Relaxed surfaces of PbNbF7 (Pa-3)

Miller indices refer to the conventional cell with roughly a = 9.7 Å. A slab's termination, or an adsorbate's site, needn't be the most stable one. Unless it was free, the lattice is the bulk crystal's, which may come from another functional.

A (100) slab (112 F, 16 Nb and 16 Pb atoms), relaxed in r2SCAN with the first 100 atoms held:
144
Lattice="9.6782 0 0 0 9.6782 0 0 0 36.3769" pbc="T T F"
F 6.138 2.108 11.88
F 8.379 6.947 11.88
F 7.168 4.331 12.012
F 7.349 9.17 12.012
F 2.108 3.889 12.229
F 2.731 8.728 12.229
F 1.547 1.547 12.477
F 3.292 6.386 12.477
F 3.889 1.299 13.038
F 0.95 6.138 13.038
Nb 7.496 2.657 13.112
Nb 7.021 7.496 13.112
F 4.331 3.757 13.259
F 0.508 8.596 13.259
F 9.17 3.757 13.44
F 5.348 8.596 13.44
Nb 2.657 2.657 13.587
Nb 2.182 7.496 13.587
F 8.728 1.299 13.661
F 5.789 6.138 13.661
F 6.386 1.547 14.222
F 8.131 6.386 14.222
F 6.947 3.889 14.47
F 7.57 8.728 14.47
F 2.329 4.331 14.687
F 2.51 9.17 14.687
F 1.299 2.108 14.819
F 3.54 6.947 14.819
F 3.757 2.329 15.26
F 1.082 7.168 15.26
Pb 0 0 15.769
Pb 4.839 0 15.769
Pb 0 4.839 15.769
Pb 4.839 4.839 15.769
F 8.596 2.51 16.277
F 5.921 7.349 16.277
F 6.138 2.731 16.719
F 8.379 7.57 16.719
F 7.168 0.508 16.851
F 7.349 5.348 16.851
F 2.108 0.95 17.068
F 2.731 5.789 17.068
F 1.547 3.292 17.316
F 3.292 8.131 17.316
F 3.889 3.54 17.877
F 0.95 8.379 17.877
Nb 7.496 2.182 17.951
Nb 7.021 7.021 17.951
F 4.331 1.082 18.098
F 0.508 5.921 18.098
F 9.17 1.082 18.279
F 5.348 5.921 18.279
Nb 2.657 2.182 18.426
Nb 2.182 7.021 18.426
F 8.728 3.54 18.5
F 5.789 8.379 18.5
F 6.386 3.292 19.061
F 8.131 8.131 19.061
F 6.947 0.95 19.309
F 7.57 5.789 19.309
F 2.329 0.508 19.526
F 2.51 5.348 19.526
F 1.299 2.731 19.658
F 3.54 7.57 19.658
F 3.757 2.51 20.099
F 1.082 7.349 20.099
Pb 0 0 20.608
Pb 4.839 0 20.608
Pb 0 4.839 20.608
Pb 4.839 4.839 20.608
F 8.596 2.329 21.116
F 5.921 7.168 21.116
F 6.138 2.108 21.558
F 8.379 6.947 21.558
F 7.168 4.331 21.69
F 7.349 9.17 21.69
F 2.108 3.889 21.907
F 2.731 8.728 21.907
F 1.547 1.547 22.155
F 3.292 6.386 22.155
F 3.889 1.299 22.716
F 0.95 6.138 22.716
Nb 7.496 2.657 22.79
Nb 7.021 7.496 22.79
F 4.331 3.757 22.937
F 0.508 8.596 22.937
F 9.17 3.757 23.118
F 5.348 8.596 23.118
F 8.728 1.299 23.339
Nb 2.657 2.657 23.265
F 5.789 6.138 23.339
Nb 2.182 7.496 23.265
F 6.386 1.547 23.9
F 8.131 6.386 23.9
F 6.947 3.889 24.148
F 7.57 8.728 24.148
F 2.329 4.331 24.365
F 2.51 9.17 24.365
F 1.299 2.108 24.497
F 3.54 6.947 24.497
F 2.756 0.991 7.447
F 2.083 5.83 7.447
F 2.009 3.292 7.655
F 2.83 8.132 7.655
F 4.193 3.677 8.645
F 0.646 8.516 8.645
Nb 2.95 2.2 8.815
Nb 1.889 7.039 8.815
F 4.731 1.248 8.919
F 0.108 6.088 8.919
F 1.229 2.376 9.772
F 3.61 7.215 9.772
F 2.589 0.378 9.948
F 2.25 5.217 9.948
F 3.621 2.559 10.733
F 1.218 7.398 10.733
Pb 0.341 0.103 10.934
Pb 4.498 4.943 10.934
Pb 4.802 0.041 11.007
Pb 0.037 4.88 11.007
F 8.582 2.311 11.446
F 5.935 7.151 11.446
F 3.743 2.311 24.931
F 1.096 7.151 24.931
Pb 9.641 0.041 25.37
Pb 5.18 0.103 25.443
Pb 4.876 4.88 25.37
Pb 9.337 4.943 25.443
F 8.46 2.559 25.644
F 6.058 7.398 25.644
F 7.428 0.378 26.429
F 7.089 5.217 26.429
F 6.068 2.376 26.605
F 8.449 7.215 26.605
F 9.57 1.248 27.457
F 4.947 6.088 27.457
Nb 7.789 2.2 27.562
Nb 6.728 7.039 27.562
F 9.032 3.677 27.732
F 5.485 8.516 27.732
F 6.848 3.292 28.721
F 7.669 8.132 28.721
F 7.596 0.991 28.929
F 6.922 5.83 28.929

A (221) slab (224 F, 32 Nb and 32 Pb atoms), relaxed in r2SCAN with the first 176 atoms held:
288
Lattice="13.687 0 0 6.8435 20.5305 0 0 0 31.0746" pbc="T T F"
Pb 6.844 6.844 11.64
Pb 13.687 6.844 11.64
Pb 10.265 17.109 11.64
Pb 17.109 17.109 11.64
F 3.422 3.329 11.705
F 14.093 4.273 11.924
F 17.514 14.367 11.863
F 7.416 0.582 11.982
F 5.719 9.174 12.033
F 4.303 11.263 12.131
F 9.141 19.611 12.094
F 15.875 8.302 12.155
F 2.85 5.61 12.277
F 8.978 12.898 12.279
F 6.844 15.239 12.287
F 12.272 2.59 12.4
F 12.805 16.293 12.422
Nb 7.18 19.166 12.367
F 6.025 2.785 12.499
Nb 3.758 9.349 12.525
F 13.44 13.924 12.456
F 19.518 17.814 12.496
F 1.01 1.914 12.591
F 9.255 7.029 12.64
F 11.856 19.014 12.575
F 10.019 4.245 12.663
Nb 10.265 8.789 12.684
F 19.297 20.212 12.737
F 8.434 9.336 12.782
F 14.946 18.061 12.845
Nb 13.687 19.502 12.842
F 15.85 12.904 12.914
F 11.277 12.493 13.03
F 5.556 5.155 13.17
F 11.681 7.435 13.214
F 9.446 15.163 13.246
Pb 3.422 1.141 13.253
Pb 10.265 1.141 13.253
F 4.241 7.649 13.26
Pb 6.844 11.406 13.253
Pb 13.687 11.406 13.253
F 15.693 15.377 13.291
F 8.131 17.657 13.335
F 16.097 10.319 13.475
F 11.524 9.908 13.592
Nb 13.687 3.31 13.663
F 12.428 4.751 13.661
F 5.253 13.476 13.723
F 8.077 2.599 13.768
Nb 17.109 14.023 13.821
F 17.355 18.566 13.842
F 5.834 0.367 13.914
F 1.831 3.797 13.93
F 18.119 15.783 13.865
F 7.856 4.998 14.01
F 13.934 8.888 14.05
Nb 9.929 13.463 13.98
F 7.662 20.026 14.006
Nb 6.507 3.646 14.138
F 14.569 6.519 14.083
F 15.102 20.222 14.106
F 6.844 7.573 14.218
F 4.709 9.914 14.226
F 10.837 17.202 14.228
F 11.499 14.509 14.35
F 4.546 3.201 14.411
F 9.384 11.549 14.374
F 13.115 1.699 14.524
F 7.968 13.637 14.472
F 9.86 8.444 14.642
F 13.281 18.539 14.582
F 10.265 19.483 14.8
Pb 3.422 5.703 14.866
Pb 10.265 5.703 14.866
F 17.109 12.453 14.931
Pb 6.844 15.968 14.866
Pb 13.687 15.968 14.866
F 10.671 2.961 15.089
F 14.093 13.398 15.15
F 7.416 9.707 15.208
F 15.984 8.205 15.32
F 19.406 18.299 15.26
F 15.875 17.427 15.381
F 17.99 20.388 15.357
F 2.135 1.492 15.505
F 13.687 3.833 15.513
F 16.537 14.735 15.503
F 5.962 4.887 15.648
Nb 14.023 7.76 15.593
F 12.272 11.715 15.626
F 6.597 2.518 15.682
F 12.675 6.408 15.722
F 6.025 11.91 15.725
F 5.012 7.608 15.801
F 14.697 11.039 15.817
Nb 17.445 18.473 15.751
F 10.019 13.37 15.889
F 9.255 16.154 15.866
Nb 10.265 17.913 15.91
F 12.453 8.806 15.963
F 8.434 18.461 16.009
F 9.006 1.498 16.14
F 8.102 6.655 16.071
Nb 6.844 8.096 16.068
F 4.434 1.087 16.256
F 5.556 14.279 16.397
F 11.681 16.559 16.44
Pb 0 0 16.479
Pb 6.844 0 16.479
F 2.603 3.757 16.472
F 8.85 3.971 16.517
Pb 3.422 10.265 16.479
Pb 10.265 10.265 16.479
F 17.928 16.774 16.486
F 14.974 6.251 16.561
F 16.097 19.444 16.701
F 11.524 19.033 16.818
F 12.096 2.07 16.949
Nb 13.687 12.434 16.889
F 12.428 13.876 16.887
Nb 10.265 2.617 17.047
F 8.077 11.724 16.994
F 11.275 4.377 17.091
F 10.512 7.16 17.068
F 5.834 9.492 17.14
Nb 3.086 2.057 17.206
F 14.506 8.621 17.233
F 15.518 12.922 17.156
F 7.856 14.122 17.236
F 8.259 8.816 17.332
F 14.569 15.644 17.309
F 13.934 18.013 17.276
Nb 6.507 12.771 17.364
F 6.844 16.698 17.444
F 3.994 5.796 17.454
F 18.396 19.038 17.452
F 2.54 0.143 17.6
F 4.655 3.104 17.576
F 4.546 12.326 17.637
F 1.125 2.231 17.698
F 13.115 10.824 17.75
F 6.438 7.133 17.808
F 9.86 17.569 17.868
F 3.422 8.077 18.026
Pb 6.844 4.562 18.092
Pb 13.687 4.562 18.092
Pb 10.265 14.828 18.092
Pb 17.109 14.828 18.092
F 10.265 1.048 18.157
F 10.671 12.086 18.315
F 7.249 1.992 18.376
F 7.416 18.831 18.434
F 12.562 6.893 18.486
F 15.984 17.329 18.546
F 9.032 6.021 18.607
F 11.147 8.982 18.583
F 9.693 3.329 18.729
F 15.822 10.617 18.731
F 13.687 12.958 18.739
Nb 14.023 16.885 18.819
F 5.428 0.309 18.852
F 6.597 11.643 18.908
F 5.962 14.012 18.874
F 12.675 15.533 18.948
F 12.868 0.504 18.951
Nb 10.601 7.068 18.977
F 18.699 16.733 19.027
F 14.697 20.163 19.043
F 3.175 1.964 19.115
F 2.412 4.748 19.092
Nb 3.422 6.507 19.136
F 15.278 7.055 19.235
F 12.453 17.931 19.189
F 8.102 15.78 19.297
Nb 6.844 17.221 19.294
F 9.006 10.623 19.366
F 11.417 19.6 7.492
F 3.973 1.491 7.796
F 13.575 9.9 7.869
F 17.605 19.18 7.864
F 10.294 1.02 8.268
F 9.134 19.357 8.424
F 3.599 5.327 8.729
F 7.077 15.387 8.757
Pb 13.388 18.726 8.753
Nb 3.591 0.054 8.906
F 14.717 11.784 8.869
F 1.928 1.089 9.116
F 5.719 0.34 9.236
F 8.826 3.784 9.178
F 12.901 14.312 9.227
F 8.325 0.065 9.258
F 11.723 10.473 9.282
Nb 17.095 20.06 9.418
F 5.335 13.644 9.487
F 15.988 18.346 9.578
Nb 13.612 10.427 9.659
F 8.026 13.179 9.654
F 11.225 3.462 9.794
F 2.015 3.663 9.761
F 14.425 8.707 9.792
F 11.124 18.927 9.895
F 12.355 16.578 10.005
F 5.1 3.97 10.108
F 9.253 6.048 10.075
F 11.593 0.698 10.238
Pb 13.698 2.152 10.216
Pb 6.989 2.4 10.156
F 15.474 6.104 10.212
F 18.355 18.755 10.218
Pb 10.322 12.496 10.307
Pb 16.912 12.53 10.32
Nb 6.821 14.619 10.428
Nb 3.336 4.872 10.52
F 14.972 13.999 10.533
F 5.376 15.934 10.473
F 3.704 9.471 10.641
F 3.808 0.78 10.7
Nb 9.872 4.391 10.739
F 12.861 12.054 10.689
F 8.66 15.347 10.662
F 14.695 16.354 10.69
F 4.684 6.371 10.777
Nb 13.335 15.036 10.895
F 7.739 18.025 10.908
F 7.173 20.448 10.898
F 11.441 5.49 11.041
F 10.738 8.16 10.997
F 13.677 18.952 10.995
F 15.079 10.91 11.068
F 9.347 2.444 11.179
F 11.363 14.566 11.178
F 7.842 4.522 11.357
F 12.945 9.645 11.411
F 16.55 20.057 11.398
F 6.441 12.94 11.482
F 10.155 10.454 11.598
F 12.48 2.891 19.485
Pb 6.936 8.884 19.529
F 8.695 13.168 19.475
Pb 10.061 19.386 19.531
Pb 17.181 19.51 19.507
F 4.857 5.046 19.618
Pb 13.845 9.502 19.647
F 4.487 10.226 19.614
F 11.138 5.293 19.658
F 15.067 15.41 19.657
F 9.164 8.098 19.802
F 16.591 12.88 19.783
F 4.767 7.536 19.978
Nb 6.826 0.997 20.136
F 5.499 2.444 20.102
F 1.282 0.369 20.243
F 12.037 11.28 20.245
Nb 10.195 11.81 20.289
F 19.511 18.582 20.295
F 7.666 4.176 20.425
F 14.513 17.709 20.444
F 8.372 17.903 20.434
F 8.711 1.383 20.469
F 7.136 6.606 20.545
F 10.937 13.574 20.455
Nb 13.312 1.402 20.644
F 11.436 7.569 20.612
Nb 16.824 11.161 20.595
F 1.006 2.756 20.696
F 11.37 0.819 20.802
F 16.205 9.297 20.803
F 14.895 11.378 20.896
F 6.438 16.108 20.931
F 3.101 6.045 21.042
Pb 6.888 13.647 20.994
F 12.997 20 20.986
Pb 10.102 3.508 21.135
Pb 3.703 3.682 21.119
F 4.871 12.177 21.056
F 9.26 5.757 21.548
F 10.242 10.427 21.543
F 8.988 12.438 21.725
F 6.802 1.583 21.914
F 12.545 2.667 21.931
Nb 7.371 5.468 22.136
F 13.466 0.37 22.175
F 5.774 4.293 22.183
F 16.884 11.107 22.441
F 6.009 6.651 22.681
F 8.196 3.828 22.821
F 8.113 6.134 23.701

A (111) slab (112 F, 16 Nb and 16 Pb atoms), relaxed in r2SCAN with the first 81 atoms held:
144
Lattice="13.687 0 0 6.8435 11.8533 0 0 0 29.1409" pbc="T T F"
F 15.693 3.811 11.58
F 9.141 8.21 11.58
F 16.227 11.685 11.58
Nb 9.929 1.781 11.721
Nb 3.422 2.364 11.721
Nb 7.18 7.708 11.721
F 14.946 6.515 11.88
F 11.856 7.506 11.88
F 14.259 9.686 11.88
F 7.968 1.815 12.242
F 4.432 4.045 12.242
F 8.131 5.993 12.242
Nb 13.687 7.902 12.27
F 3.422 0.551 12.362
F 11.499 2.688 12.362
F 5.61 8.614 12.362
F 14.093 1.4 12.829
F 7.853 10.802 12.829
F 19.115 11.504 12.829
F 10.837 5.311 12.978
F 17.355 6.73 12.978
F 12.868 11.665 12.978
Pb 6.844 3.951 13.255
Pb 13.687 3.951 13.255
Pb 10.265 9.878 13.255
Pb 17.109 9.878 13.255
F 10.019 1.173 13.533
F 2.85 2.591 13.533
F 7.662 8.09 13.533
F 13.281 6.502 13.682
F 15.102 8.251 13.682
F 12.677 8.954 13.682
F 15.875 5.214 14.149
F 10.265 7.351 14.149
F 14.921 11.141 14.149
Nb 0 0 14.241
F 5.556 1.909 14.269
F 9.255 3.857 14.269
F 5.719 6.087 14.269
F 1.831 0.397 14.631
F 12.428 1.387 14.631
F 6.271 10.069 14.631
Nb 6.507 0.194 14.79
Nb 10.265 5.538 14.79
Nb 3.758 6.121 14.79
F 11.681 4.091 14.931
F 17.99 8.07 14.931
F 11.39 11.545 14.931
F 7.856 1.53 15.034
F 4.241 4.285 15.034
F 8.434 6.038 15.034
F 14.569 2.974 15.518
F 8.978 9.603 15.518
F 17.514 11.13 15.518
F 6.844 3.951 15.935
Pb 3.422 1.976 16.049
Pb 10.265 1.976 16.049
F 11.524 6.369 15.968
F 16.097 6.796 15.968
Pb 6.844 7.902 16.049
Pb 13.687 7.902 16.049
F 13.44 10.542 15.968
F 13.934 5.262 16.131
F 11.277 9.008 16.131
F 15.85 9.436 16.131
F 0 0 16.163
F 5.962 0.977 16.58
F 9.86 4.674 16.58
F 4.709 6.201 16.58
F 12.675 2.421 17.065
F 18.94 9.766 17.065
F 9.446 11.519 17.065
F 15.984 4.259 17.167
F 9.384 7.734 17.167
F 15.693 11.713 17.167
Nb 14.023 3.757 17.309
Nb 9.929 9.684 17.309
Nb 17.109 10.266 17.309
F 8.102 2.564 17.468
F 5.012 3.555 17.468
F 7.416 5.735 17.468
F 12.635 4.129 7.372
F 17.481 8.878 7.372
F 10.945 10.7 7.372
Pb 13.687 7.902 8.104
F 14.547 3.068 8.401
F 9.07 9.574 8.401
F 17.444 11.065 8.401
F 12.349 6.078 8.85
F 15.936 7.656 8.85
F 12.776 9.973 8.85
Nb 13.2 4.138 9.151
F 14.693 5.397 9.204
F 11.015 8.283 9.204
Nb 17.19 9.363 9.151
F 15.353 10.026 9.204
Nb 10.67 10.206 9.151
F 4.557 0.159 9.453
F 11.271 3.868 9.453
F 4.702 7.827 9.453
F 8.96 1.672 10.022
F 3.812 3.258 10.022
F 7.759 6.923 10.022
F 13.687 7.902 10.344
F 13.281 2.625 10.352
F 18.46 10.189 10.352
F 9.32 10.893 10.352
Pb 17.058 5.903 10.55
Pb 10.27 5.983 10.55
Pb 13.733 11.821 10.55
F 11.294 1.024 10.626
F 2.083 1.56 10.626
F 7.153 9.269 10.626
Pb 0 0 10.696
F 12.923 4.977 11.031
F 16.602 8.704 11.031
F 11.535 10.026 11.031
F 5.3 1.887 11.482
F 9.402 3.646 11.482
F 5.828 6.319 11.482
F 11.141 0.091 17.776
F 1.352 2.16 17.776
F 8.038 9.603 17.776
Nb 6.844 3.951 17.933
F 12.324 4.643 17.944
F 17.191 8.352 17.944
F 11.546 10.712 17.944
F 14.523 6.724 18.295
F 12.248 7.767 18.295
F 14.289 9.216 18.295
Pb 10.454 5.986 18.55
Pb 16.962 6.061 18.55
Pb 13.644 11.66 18.55
F 14.459 4.2 19.088
F 10.095 9.085 19.088
F 16.507 10.421 19.088
F 6.427 2.469 19.178
F 8.336 4.331 19.178
F 5.768 5.053 19.178
Nb 13.687 7.902 19.793
F 12.671 6.326 20.146
F 15.56 7.811 20.146
F 12.83 9.57 20.146
F 13.687 7.902 21.657
